Relaxed structures from a DFT study of interstitial H near the interface of amorphous HfO2 on amorphous SiO2

They can include metastable forms and reference structures, such as a clean host or a free molecule. Learned potentials proposed many of the starting structures, and made any amorphous part.

A periodic cell (HHf40O150Si35, charge +1), relaxed in HSE06:
226
Lattice="11 0 0 0 11 0 0 0 24.3671" pbc="T T T"
Hf 3.332 10.745 0.133
Si 7.865 2.445 0.259
O 6.922 3.779 0.266
Hf 8.049 7.373 0.25
O 1.093 3.258 0.594
O 6.882 1.308 0.912
Hf 4.517 7.701 0.897
O 1.395 7.75 1.009
O 9.209 2.824 1.108
Hf 10.499 4.556 1.171
O 1.7 10.94 1.25
O 6.362 8.129 1.365
O 9.086 8.763 1.363
Hf 10.721 10.443 1.409
Hf 7.21 10.128 1.483
O 8.744 5.887 1.592
O 3.932 0.917 1.844
O 3.726 9.285 1.757
O 8.911 0.222 1.871
Hf 2.062 1.913 2.025
O 0.716 5.612 2.309
O 3.693 6.65 2.348
O 0.074 1.218 2.546
O 4.25 3.456 2.557
Hf 5.604 1.977 2.701
O 0.193 9.088 2.865
O 5.82 10.803 2.906
O 7.376 2.983 3.026
Hf 1.629 7.497 3.034
Hf 9.217 1.886 3.121
O 9.821 4.045 3.243
O 7.621 9.224 3.321
Hf 7.943 4.936 3.352
Hf 9.358 8.266 3.413
O 1.426 3.206 3.451
Hf 3.701 10.393 3.452
Hf 4.129 5.119 3.691
O 6.082 5.563 3.709
O 2.429 0.871 3.875
Hf 0.474 4.875 4.306
O 10.96 7.024 4.294
O 2.81 8.669 4.27
O 8.223 0.586 4.354
O 8.398 6.692 4.401
O 2.279 5.878 4.479
O 5.368 1.642 4.643
Hf 6.644 10.146 4.837
Hf 1.229 1.91 5.121
O 10.108 2.252 5.125
O 4.643 10.163 5.178
O 3.994 3.888 5.343
O 9.426 9.07 5.289
O 6.17 8.203 5.435
O 7.736 4.433 5.471
O 4.528 6.303 5.588
O 0.355 0.114 5.763
O 1.387 3.847 5.839
Hf 6.6 6.272 5.761
O 10.268 5.239 5.987
Hf 9.264 0.27 6.062
Hf 4.121 8.364 6.096
Hf 9.909 7.234 6.156
Hf 4.541 2.216 6.37
Hf 9.188 3.566 6.599
Hf 2.832 5.13 6.582
O 2.534 1.63 6.659
O 7.338 10.633 6.661
O 8.454 1.788 7.122
O 8.148 6.814 7.079
O 0.508 7.971 7.117
O 2.797 9.706 7.325
Hf 0.83 10.005 7.329
O 3.156 7.015 7.406
O 4.957 0.546 7.527
O 6.013 2.871 7.61
O 9.807 10.307 7.793
O 3.504 3.679 7.943
O 5.1 8.714 7.86
O 0.048 3.033 7.983
O 5.909 5.782 8.046
O 1.327 5.455 8.052
Hf 6.834 0.954 8.223
Hf 1.88 2.239 8.537
O 8.859 4.253 8.462
O 0.913 0.471 8.721
Hf 1.726 7.364 8.791
Hf 4.073 10.319 8.919
Hf 7.859 6.043 8.955
Hf 5.175 3.999 9.245
Hf 10.87 4.613 9.243
O 9.853 6.47 9.287
Hf 4.956 7.367 9.333
O 3.377 1.252 9.494
O 0.479 8.926 9.528
O 8.474 1.137 9.641
O 3.236 8.468 9.639
O 6.141 10.421 9.566
O 6.978 7.596 9.81
Hf 10.11 10.839 9.756
O 3.856 5.777 9.909
O 6.009 2.201 10.055
O 6.93 4.634 10.18
O 1.423 3.513 10.281
O 1.128 6.258 10.51
Hf 8.004 2.914 10.589
O 9.112 9.279 10.654
O 9.878 3.686 10.887
Hf 10.464 7.691 10.89
O 4.027 3.627 10.988
Hf 7.095 9.347 10.992
O 10.857 0.904 11.183
O 5.157 8.337 11.294
O 3.922 10.573 11.256
Hf 4.212 1.655 11.392
Hf 2.638 5.059 11.438
Hf 0.302 2.62 11.928
O 9.026 6.666 11.894
O 7.359 10.909 12.127
Si 4.218 9.311 12.215
O 2.405 1.907 12.373
O 7.868 2.448 12.445
O 0.402 7.946 12.569
O 5.447 1.566 12.898
Si 7.01 1.193 13.026
O 1.049 4.355 12.995
O 3.516 5.927 12.97
O 7.299 8.224 12.971
O 2.981 8.725 13.073
Si 8.44 7.078 13.315
O 5.259 9.754 13.411
O 0.349 1.921 13.806
Si 1.882 1.468 13.882
O 7.731 5.885 14.131
Si 0.099 7.656 14.116
Si 6.201 8.673 14.14
O 2.054 10.904 14.056
O 9.655 4.187 14.268
Si 4.327 6.074 14.348
O 9.493 7.83 14.293
Si 0.249 4.604 14.436
O 5.385 7.321 14.396
Si 2.356 9.391 14.428
O 7.451 0.915 14.549
O 5.048 4.644 14.611
O 0.454 6.185 14.636
O 1.004 8.693 14.949
O 2.781 2.25 14.95
Si 8.402 4.793 15.126
O 7.082 9.373 15.298
O 3.448 6.356 15.701
O 3.401 9.362 15.666
Si 7.596 10.876 15.744
O 7.204 3.872 15.758
O 0.668 3.957 15.86
Si 5.586 3.988 15.995
O 9.09 0 16.361
O 4.89 2.568 16.37
O 9.131 5.514 16.372
Si 3.343 2.097 16.452
O 6.609 0.301 16.939
O 0.195 1.547 16.916
O 3.056 0.599 16.957
Si 3.292 10.029 17.133
Si 0.812 3.044 17.179
O 5.072 4.96 17.211
Si 4.178 6.322 17.151
O 2.413 2.99 17.443
O 5.272 7.498 17.361
Si 9.915 0.76 17.529
Si 8.891 5.822 17.923
O 2.25 9.176 18.037
O 4.624 9.925 17.985
O 7.6 6.712 18.094
Si 6.087 10.481 18.2
O 3.075 6.602 18.31
O 9.07 1.885 18.375
O 0.055 3.573 18.53
O 10.154 6.627 18.506
Si 6.405 7.646 18.5
O 6.968 9.164 18.54
O 10.323 10.639 18.623
O 8.602 4.458 18.727
Si 9.568 3.243 19.124
Si 2.524 7.944 19.058
O 6.058 0.458 19.452
O 1.168 7.611 19.812
Si 10.611 7.272 19.899
O 5.846 7.179 19.954
Si 9.876 10.25 20.123
O 3.552 8.402 20.257
O 9.816 8.643 20.254
O 8.46 10.908 20.523
Si 7.021 0.605 20.708
O 9.455 3.141 20.759
O 7.062 2.192 20.937
Si 4.699 7.55 21.018
O 10.392 6.175 21.078
O 10.989 10.874 21.126
O 3.963 6.199 21.576
Si 8.157 3.053 21.733
O 6.292 10.9 21.955
H 2.276 9.985 22.052
O 7.465 4.466 22.18
O 5.411 8.409 22.217
Si 0.525 0.36 22.548
O 0.775 1.967 22.613
O 2.122 10.755 22.613
O 2.386 4.109 22.691
Si 10.543 6.433 22.665
Si 3.59 5.193 22.788
O 0.973 7.249 22.793
Si 6.161 9.666 22.945
O 8.42 2.216 23.112
O 4.905 4.335 23.112
O 9.306 7.31 23.151
Si 6.439 4.738 23.422
Si 1.804 2.828 23.525
O 10.588 5.158 23.657
O 7.512 9.294 23.746
O 3.141 8.674 23.758
O 10.721 10.76 23.783
O 6.422 6.262 23.939
O 3.172 6.234 24.021
Si 2.029 7.501 23.954
O 2.912 1.82 24.15
O 5.283 10.18 24.221

A periodic cell (HHf40O150Si35, net moment 1 μB), relaxed in HSE06:
226
Lattice="11 0 0 0 11 0 0 0 24.3671" pbc="T T T"
O 6.961 3.79 0.022
Si 7.857 2.445 0.172
Hf 7.958 7.396 0.165
Hf 3.332 10.856 0.17
O 1.063 3.345 0.621
O 6.851 1.375 0.903
Hf 4.209 7.652 0.948
O 9.161 2.864 1.08
O 1.854 7.524 1.116
O 1.617 0.049 1.193
Hf 10.46 4.596 1.191
O 6.175 8.073 1.153
O 9.026 8.816 1.319
Hf 10.652 10.482 1.309
Hf 7.134 10.115 1.441
O 8.676 5.992 1.658
O 8.84 0.232 1.845
O 3.633 9.433 1.802
O 3.882 0.994 1.906
Hf 1.986 1.949 2.027
O 0.622 5.67 2.369
O 0.002 1.245 2.55
O 4.265 3.527 2.567
O 3.671 6.757 2.64
Hf 5.574 2.019 2.689
O 0.174 9.021 2.711
O 5.812 10.829 2.919
O 7.331 3.028 3.032
Hf 9.147 1.893 3.083
Hf 1.64 7.524 3.15
O 7.521 9.108 3.234
O 9.764 4.058 3.254
Hf 9.318 8.223 3.314
Hf 7.905 4.978 3.353
O 1.37 3.245 3.472
Hf 3.698 10.469 3.494
Hf 4.099 5.126 3.752
O 6.049 5.553 3.792
O 2.353 0.893 3.882
O 8.177 0.567 4.327
Hf 0.404 4.903 4.337
O 10.911 7.075 4.335
O 8.373 6.689 4.435
O 2.743 8.757 4.385
O 5.244 1.672 4.622
O 2.203 5.893 4.586
Hf 6.664 10.062 4.803
Hf 1.164 1.933 5.119
O 10.043 2.256 5.128
O 9.32 9.098 5.205
O 4.684 10.148 5.199
O 3.92 3.891 5.397
O 7.698 4.426 5.515
O 6.148 8.162 5.464
O 4.481 6.297 5.648
O 0.302 0.115 5.731
Hf 6.553 6.236 5.809
O 1.31 3.844 5.873
Hf 9.214 0.28 6.036
O 10.211 5.273 6.019
Hf 9.829 7.283 6.133
Hf 4.096 8.367 6.107
Hf 4.483 2.205 6.375
Hf 9.155 3.571 6.604
Hf 2.765 5.141 6.611
O 7.301 10.627 6.647
O 2.476 1.618 6.664
O 8.41 1.789 7.12
O 8.107 6.819 7.112
O 0.446 7.997 7.118
Hf 0.804 10.026 7.288
O 2.764 9.698 7.353
O 4.909 0.538 7.542
O 3.131 7.018 7.457
O 5.961 2.857 7.621
O 9.778 10.294 7.766
O 5.069 8.718 7.882
O 0.015 3.028 8.019
O 3.444 3.669 7.981
O 1.27 5.477 8.074
O 5.873 5.762 8.061
Hf 6.798 0.932 8.204
Hf 1.849 2.234 8.544
O 8.826 4.236 8.487
O 0.874 0.46 8.709
Hf 1.672 7.389 8.796
Hf 4.037 10.31 8.935
Hf 7.827 6.027 8.972
Hf 5.135 3.984 9.257
Hf 10.836 4.611 9.264
O 9.81 6.456 9.334
Hf 4.912 7.353 9.334
O 3.334 1.24 9.514
O 8.436 1.113 9.631
O 0.429 8.932 9.559
O 6.117 10.414 9.573
O 3.196 8.461 9.669
Hf 10.084 10.81 9.737
O 6.94 7.577 9.821
O 3.843 5.757 9.939
O 5.97 2.185 10.072
O 6.896 4.611 10.193
O 1.397 3.52 10.298
O 1.109 6.273 10.53
Hf 7.98 2.892 10.576
O 9.075 9.261 10.656
O 9.849 3.675 10.906
Hf 10.433 7.681 10.916
O 3.997 3.613 11.016
Hf 7.063 9.334 10.989
O 10.813 0.897 11.165
O 5.133 8.316 11.295
O 3.91 10.562 11.262
Hf 4.208 1.643 11.395
Hf 2.617 5.056 11.456
Hf 0.282 2.602 11.919
O 9.014 6.642 11.937
O 7.336 10.879 12.148
Si 4.192 9.288 12.207
O 2.378 1.874 12.354
O 7.855 2.421 12.436
O 0.366 7.944 12.599
O 5.436 1.547 12.915
Si 7 1.175 13.035
O 1.026 4.346 12.992
O 3.499 5.887 13.018
O 7.278 8.201 12.981
O 2.942 8.692 13.036
Si 8.419 7.064 13.348
O 5.225 9.727 13.412
O 0.339 1.915 13.804
Si 1.862 1.429 13.859
O 1.984 10.858 14.017
Si 0.07 7.636 14.143
Si 6.179 8.66 14.143
O 7.727 5.876 14.185
O 9.656 4.18 14.334
O 9.468 7.82 14.331
Si 0.255 4.585 14.444
Si 4.335 6.041 14.382
O 5.372 7.304 14.408
Si 2.32 9.355 14.392
O 7.459 0.903 14.558
O 5.084 4.621 14.63
O 0.44 6.167 14.655
O 2.814 2.162 14.915
O 0.989 8.662 14.97
Si 8.412 4.8 15.19
O 7.069 9.368 15.29
O 3.401 9.326 15.59
Si 7.662 10.845 15.73
O 7.235 3.848 15.796
O 0.731 3.921 15.839
O 3.49 6.309 15.757
Si 5.615 3.931 16
O 4.96 2.476 16.297
O 9.197 10.923 16.261
Si 3.414 2.02 16.403
O 9.107 5.544 16.443
O 0.308 1.466 16.837
O 3.134 0.538 16.947
O 6.779 0.271 17.001
Si 0.909 2.969 17.125
Si 3.352 9.962 17.069
O 5.06 4.836 17.244
Si 4.232 6.239 17.203
Si 10.015 0.684 17.44
O 2.509 2.938 17.384
O 5.391 7.346 17.411
O 4.745 9.8 17.794
Si 8.954 5.765 18.025
O 2.314 9.134 17.99
O 9.163 1.827 18.241
Si 6.163 10.383 18.173
O 3.142 6.575 18.353
O 7.646 6.573 18.364
O 0.184 3.466 18.493
O 7.043 9.072 18.53
O 10.217 6.602 18.563
Si 6.454 7.565 18.608
O 10.402 10.599 18.578
O 8.755 4.358 18.77
Si 9.706 3.112 19.077
Si 2.585 7.939 19.058
O 6.008 0.315 19.453
O 1.241 7.596 19.821
Si 10.686 7.275 19.945
O 5.843 7.222 20.065
Si 9.941 10.272 20.097
O 3.596 8.495 20.214
O 9.94 8.673 20.284
O 8.467 10.829 20.422
Si 7.041 0.543 20.647
O 9.657 2.878 20.692
O 7.191 2.128 20.781
O 10.991 0.023 21.093
O 10.452 6.218 21.148
Si 4.662 7.633 21.085
Si 8.328 2.887 21.63
O 3.861 6.346 21.64
O 7.769 4.359 21.952
H 2.281 10.189 22.02
O 6.337 10.962 21.958
O 5.322 8.542 22.262
Si 0.52 0.563 22.513
O 0.842 2.158 22.588
O 5.152 4.31 22.584
O 2.104 10.936 22.604
Si 10.549 6.523 22.735
O 2.533 4.241 22.831
Si 3.84 5.235 22.833
O 0.988 7.294 22.937
Si 6.117 9.761 22.973
O 8.46 2.089 23.055
Si 6.642 4.699 23.074
O 9.381 7.491 23.194
O 6.777 6.224 23.474
Si 1.856 2.973 23.569
O 10.644 0.03 23.731
O 10.495 5.23 23.705
O 7.475 9.361 23.744
O 3.015 8.86 23.765
Si 1.528 8.255 24.103
O 2.913 1.934 24.229
O 3.949 6.03 24.212
O 5.283 10.375 24.23

A periodic cell (HHf40O150Si35, charge -1), relaxed in HSE06:
226
Lattice="11 0 0 0 11 0 0 0 24.3671" pbc="T T T"
O 7.026 3.705 0.054
Si 7.972 2.388 0.19
Hf 8.025 7.352 0.154
O 0.768 8.776 0.245
Hf 3.143 10.752 0.168
O 1.159 3.417 0.638
O 7.009 1.263 0.929
Hf 4.31 7.651 0.889
O 9.268 2.805 1.109
Hf 10.784 10.269 1.093
Hf 10.518 4.602 1.193
O 6.234 8.035 1.23
O 1.533 0.27 1.344
O 9.03 8.745 1.361
Hf 7.282 10.096 1.488
O 8.646 5.887 1.568
O 9.091 0.167 1.917
O 3.953 0.869 1.882
O 3.273 9.217 1.903
Hf 2.232 2.138 2.058
O 0.598 5.927 2.277
O 4.23 3.376 2.503
O 3.448 6.683 2.463
Hf 5.651 1.937 2.681
O 0.226 9.07 2.827
O 5.825 10.772 2.907
O 0.229 1.689 3.016
O 7.38 3.009 2.989
Hf 9.261 1.888 3.084
O 9.817 4.15 3.245
Hf 1.688 7.666 3.195
Hf 7.867 4.975 3.268
O 7.584 9.159 3.293
O 1.735 3.629 3.422
Hf 9.38 8.288 3.377
Hf 3.679 10.471 3.468
Hf 3.943 5.038 3.657
O 5.95 5.491 3.679
O 2.557 1.046 3.945
O 8.192 0.59 4.329
Hf 0.408 5.054 4.302
O 8.352 6.697 4.354
O 10.941 7.15 4.413
O 2.706 8.797 4.511
O 5.368 1.682 4.627
O 2.205 6.029 4.615
Hf 6.665 10.111 4.823
Hf 1.116 2.04 4.963
O 9.973 2.331 5.203
O 4.671 10.173 5.178
O 9.325 9.116 5.274
O 3.901 3.911 5.363
O 6.147 8.196 5.446
O 7.648 4.451 5.46
O 4.471 6.325 5.606
O 0.285 0.209 5.653
Hf 6.523 6.248 5.698
O 1.258 3.914 5.819
O 10.182 5.325 6.006
Hf 9.195 0.382 6.058
Hf 4.11 8.387 6.126
Hf 9.816 7.323 6.191
Hf 4.449 2.192 6.319
O 2.431 1.661 6.618
Hf 9.103 3.642 6.568
Hf 2.751 5.178 6.594
O 7.301 10.674 6.666
O 8.052 6.804 7.074
O 0.439 8.066 7.143
O 8.361 1.86 7.156
Hf 0.826 10.106 7.174
O 2.766 9.71 7.357
O 4.884 0.556 7.53
O 3.153 7.033 7.479
O 5.897 2.879 7.593
O 9.818 10.338 7.738
O 5.074 8.75 7.895
O 0.024 3.063 8.029
O 3.408 3.707 7.962
O 1.241 5.54 8.043
O 5.828 5.77 8.085
Hf 6.766 0.98 8.217
Hf 1.839 2.249 8.491
O 8.825 4.266 8.484
O 0.901 0.454 8.663
Hf 1.656 7.444 8.79
Hf 7.791 6.032 8.947
Hf 4.019 10.336 8.939
Hf 5.115 4.003 9.232
Hf 10.832 4.642 9.253
O 9.775 6.49 9.324
Hf 4.896 7.368 9.329
O 3.328 1.267 9.51
O 8.431 1.105 9.638
O 0.412 8.949 9.622
O 6.095 10.442 9.587
O 3.186 8.49 9.676
Hf 10.114 10.785 9.713
O 6.927 7.587 9.821
O 3.82 5.778 9.941
O 5.971 2.196 10.045
O 6.889 4.607 10.18
O 1.397 3.553 10.293
O 1.083 6.293 10.513
Hf 7.986 2.89 10.569
O 9.057 9.265 10.651
O 9.846 3.686 10.898
Hf 10.413 7.68 10.93
O 3.996 3.627 11.008
Hf 7.052 9.352 10.983
O 10.843 0.914 11.112
O 5.128 8.331 11.302
O 3.896 10.578 11.274
Hf 4.204 1.66 11.383
Hf 2.605 5.066 11.433
Hf 0.288 2.611 11.892
O 9.013 6.644 11.985
Si 4.188 9.302 12.214
O 7.336 10.871 12.178
O 2.382 1.876 12.351
O 7.858 2.412 12.433
O 0.365 7.959 12.608
O 5.436 1.559 12.903
Si 6.996 1.176 13.047
O 1.022 4.351 12.979
O 3.504 5.892 12.994
O 7.277 8.212 13.007
O 2.949 8.694 13.052
Si 8.425 7.089 13.391
O 5.218 9.741 13.422
Si 1.855 1.424 13.848
O 0.331 1.907 13.775
O 1.976 10.854 14.023
Si 0.076 7.648 14.15
Si 6.169 8.673 14.157
O 9.647 4.172 14.302
O 7.748 5.914 14.262
Si 0.244 4.583 14.424
Si 4.334 6.04 14.358
O 5.362 7.312 14.413
O 9.479 7.861 14.357
Si 2.335 9.357 14.412
O 7.424 0.915 14.586
O 5.093 4.623 14.605
O 0.419 6.165 14.644
O 2.802 2.154 14.912
O 1.014 8.647 14.99
Si 8.434 4.785 15.206
O 7.043 9.386 15.316
O 3.421 9.34 15.608
O 3.461 6.286 15.718
O 7.234 3.845 15.795
O 0.729 3.905 15.808
Si 7.646 10.86 15.764
Si 5.611 3.931 15.981
O 4.944 2.48 16.288
O 9.187 10.94 16.28
Si 3.397 2.015 16.403
O 9.201 5.434 16.471
O 0.291 1.471 16.859
O 3.103 0.536 16.951
O 6.794 0.273 17.063
Si 0.892 2.978 17.115
Si 3.357 9.962 17.098
O 5.056 4.848 17.214
Si 4.177 6.219 17.175
O 2.493 2.945 17.376
O 5.267 7.386 17.424
Si 9.998 0.692 17.475
O 4.741 9.866 17.847
Si 8.925 5.754 18.023
O 2.334 9.087 17.993
O 7.544 6.511 18.12
Si 6.184 10.368 18.233
O 9.152 1.854 18.254
O 3.062 6.486 18.311
O 0.159 3.515 18.462
O 7.032 9.018 18.519
O 10.097 6.671 18.616
Si 6.416 7.52 18.556
O 10.369 10.61 18.618
O 8.73 4.383 18.839
Si 2.583 7.868 19.046
Si 9.703 3.137 19.09
O 6.074 0.237 19.557
O 1.235 7.519 19.796
O 5.899 7.115 20.034
Si 10.675 7.271 19.995
O 3.651 8.366 20.163
Si 10.01 10.298 20.177
O 10.004 8.694 20.366
O 8.518 10.801 20.546
O 9.709 2.883 20.697
Si 7.091 0.515 20.756
O 7.252 2.105 20.814
O 0.094 0.074 21.09
Si 4.735 7.574 21.068
O 10.458 6.178 21.165
Si 8.396 2.868 21.654
O 3.957 6.32 21.714
O 7.822 4.332 21.979
H 1.244 8.836 22.038
O 6.362 0.011 22.093
O 5.437 8.531 22.177
Si 0.647 0.548 22.549
O 0.938 2.17 22.59
O 5.224 4.253 22.621
O 2.631 4.206 22.84
Si 10.596 6.278 22.781
Si 3.925 5.191 22.892
O 2.092 10.88 22.873
Si 6.084 9.747 23.026
O 8.54 2.061 23.066
Si 6.707 4.641 23.117
O 1.14 6.677 23.154
O 9.537 7.373 23.281
Si 1.564 8.243 23.328
O 6.817 6.177 23.501
Si 1.935 2.957 23.589
O 10.294 4.944 23.64
O 10.584 0.131 23.68
O 3.121 8.514 23.78
O 7.46 9.349 23.801
O 2.995 1.962 24.319
O 4.07 5.936 24.305
O 5.136 10.201 24.268

A periodic cell (Hf40O150Si35), relaxed in r2SCAN:
225
Lattice="11 0 0 0 11 0 0 0 24.3671" pbc="T T T"
Hf 3.274 10.718 0.056
Hf 8.058 7.398 0.238
Si 7.878 2.458 0.26
O 6.945 3.806 0.279
O 1.105 3.29 0.609
O 6.889 1.317 0.903
Hf 4.532 7.683 0.911
O 1.374 7.772 0.982
O 9.224 2.828 1.113
Hf 10.523 4.549 1.169
O 1.732 10.973 1.33
O 6.38 8.137 1.387
O 9.089 8.775 1.364
Hf 10.746 10.489 1.436
Hf 7.218 10.135 1.473
O 8.736 5.907 1.586
O 3.701 9.234 1.786
O 8.912 0.237 1.902
O 3.97 0.909 1.854
Hf 2.151 1.962 2.015
O 0.713 5.64 2.314
O 3.663 6.628 2.361
O 4.194 3.419 2.547
O 0.09 1.264 2.613
Hf 5.605 1.962 2.686
O 0.2 9.087 2.878
O 5.831 10.8 2.905
O 7.371 2.998 3.01
Hf 1.631 7.512 3.012
Hf 9.219 1.901 3.128
O 9.815 4.068 3.252
Hf 7.93 4.952 3.302
O 7.633 9.233 3.329
Hf 9.36 8.261 3.396
Hf 3.695 10.398 3.421
O 1.455 3.259 3.454
Hf 4.098 5.099 3.679
O 6.054 5.546 3.68
O 2.477 0.914 3.892
Hf 0.464 4.893 4.317
O 10.952 7.028 4.308
O 2.792 8.668 4.299
O 8.205 0.605 4.366
O 8.379 6.685 4.391
O 2.272 5.884 4.504
O 5.409 1.648 4.647
Hf 6.638 10.153 4.83
Hf 1.221 1.926 5.085
O 10.093 2.27 5.137
O 4.634 10.174 5.168
O 3.98 3.874 5.341
O 9.418 9.076 5.288
O 6.16 8.201 5.412
O 7.704 4.426 5.468
O 4.522 6.294 5.583
O 0.347 0.114 5.723
Hf 6.588 6.266 5.736
O 1.371 3.848 5.857
O 10.25 5.244 6.012
Hf 9.259 0.273 6.052
Hf 4.109 8.363 6.067
Hf 9.896 7.247 6.157
Hf 4.537 2.199 6.349
O 2.523 1.622 6.642
Hf 9.152 3.57 6.579
Hf 2.824 5.131 6.578
O 7.332 10.617 6.671
O 8.447 1.782 7.129
O 8.124 6.819 7.071
O 0.501 7.973 7.12
O 2.799 9.711 7.314
Hf 0.835 10.011 7.283
O 3.148 7.022 7.402
O 4.95 0.536 7.521
O 6.005 2.865 7.603
O 5.099 8.712 7.85
O 9.809 10.293 7.78
O 3.492 3.675 7.945
O 0.035 3.016 7.99
O 5.889 5.771 8.042
O 1.317 5.455 8.054
Hf 6.832 0.943 8.215
Hf 1.875 2.232 8.512
O 8.836 4.232 8.464
O 0.919 0.454 8.699
Hf 1.717 7.366 8.791
Hf 7.846 6.033 8.941
Hf 4.062 10.317 8.911
Hf 5.164 3.994 9.231
Hf 10.858 4.602 9.227
O 9.837 6.463 9.279
Hf 4.949 7.364 9.317
O 3.371 1.25 9.487
O 0.468 8.922 9.544
O 8.474 1.118 9.643
O 3.226 8.471 9.639
O 6.135 10.413 9.569
Hf 10.117 10.81 9.74
O 6.976 7.585 9.81
O 3.832 5.78 9.893
O 6.003 2.188 10.053
O 6.918 4.628 10.183
O 1.421 3.51 10.27
O 1.115 6.26 10.516
Hf 8.001 2.907 10.574
O 9.101 9.264 10.652
O 9.872 3.685 10.887
Hf 10.458 7.676 10.89
O 4.03 3.627 10.986
Hf 7.089 9.342 10.99
O 10.869 0.89 11.162
O 5.153 8.322 11.293
O 3.917 10.569 11.256
Hf 4.219 1.651 11.379
Hf 2.627 5.051 11.423
Hf 0.301 2.61 11.906
O 9.034 6.649 11.92
O 7.359 10.9 12.136
Si 4.216 9.302 12.211
O 2.409 1.902 12.354
O 7.866 2.444 12.439
O 0.394 7.98 12.568
O 5.443 1.562 12.903
O 3.513 5.929 12.949
Si 7.009 1.189 13.033
O 1.052 4.35 12.976
O 7.298 8.222 12.98
O 2.984 8.704 13.072
Si 8.443 7.082 13.334
O 5.257 9.755 13.41
O 0.347 1.905 13.786
Si 1.887 1.462 13.863
O 2.075 10.898 14.048
Si 0.102 7.67 14.116
Si 6.196 8.674 14.148
O 9.652 4.182 14.242
O 7.73 5.899 14.168
Si 4.32 6.069 14.332
O 9.495 7.846 14.311
Si 0.248 4.604 14.413
O 5.377 7.318 14.4
Si 2.375 9.383 14.43
O 7.453 0.913 14.56
O 5.048 4.637 14.59
O 0.453 6.188 14.612
O 2.779 2.262 14.928
O 1.02 8.69 14.959
Si 8.41 4.779 15.13
O 7.072 9.373 15.313
O 3.421 6.342 15.674
O 3.436 9.353 15.656
O 7.203 3.86 15.755
O 0.673 3.955 15.833
Si 7.594 10.877 15.766
Si 5.58 3.982 15.981
Si 3.332 2.092 16.435
O 4.885 2.559 16.358
O 9.173 5.461 16.381
O 9.088 10.993 16.393
O 3.024 0.588 16.918
O 0.182 1.556 16.916
O 6.609 0.306 16.962
Si 4.133 6.31 17.137
Si 3.292 10.021 17.128
Si 0.803 3.055 17.166
O 5.059 4.964 17.189
O 2.408 2.992 17.427
O 5.192 7.517 17.375
Si 9.914 0.766 17.562
Si 8.864 5.829 17.913
O 7.538 6.694 17.96
O 2.247 9.143 18
O 4.609 9.97 18.004
Si 6.087 10.482 18.229
O 3.006 6.549 18.279
O 9.062 1.907 18.384
O 0.041 3.611 18.504
O 10.09 6.676 18.512
Si 6.372 7.623 18.481
O 6.945 9.14 18.542
O 10.345 10.67 18.67
O 8.577 4.483 18.753
Si 2.51 7.917 19.04
Si 9.564 3.27 19.131
O 6.077 0.451 19.485
O 1.151 7.601 19.798
O 5.866 7.112 19.941
Si 10.59 7.293 19.911
O 3.59 8.353 20.181
Si 9.914 10.279 20.188
O 9.811 8.665 20.284
O 8.477 10.932 20.548
Si 7.045 0.637 20.737
O 9.487 3.175 20.766
O 7.093 2.235 20.913
Si 4.72 7.546 21.004
O 10.371 6.173 21.073
O 0.011 10.877 21.197
O 3.982 6.218 21.622
Si 8.183 3.084 21.737
O 6.32 10.981 22.013
O 5.462 8.46 22.139
O 7.49 4.499 22.189
Si 0.623 0.309 22.629
O 0.779 1.96 22.649
O 2.394 4.097 22.667
Si 10.557 6.421 22.663
Si 3.597 5.178 22.808
O 1.012 7.184 22.779
O 2.11 10.716 22.826
Si 6.154 9.7 22.946
O 8.426 2.234 23.11
O 4.925 4.321 23.111
O 9.34 7.328 23.159
Si 6.45 4.757 23.427
Si 1.812 2.827 23.531
O 10.562 5.135 23.65
O 7.511 9.31 23.745
O 3.243 8.566 23.776
O 10.68 10.799 23.846
O 6.41 6.288 23.939
Si 2.057 7.47 23.949
O 3.156 6.158 24.076
O 2.948 1.888 24.224
O 5.271 10.171 24.235
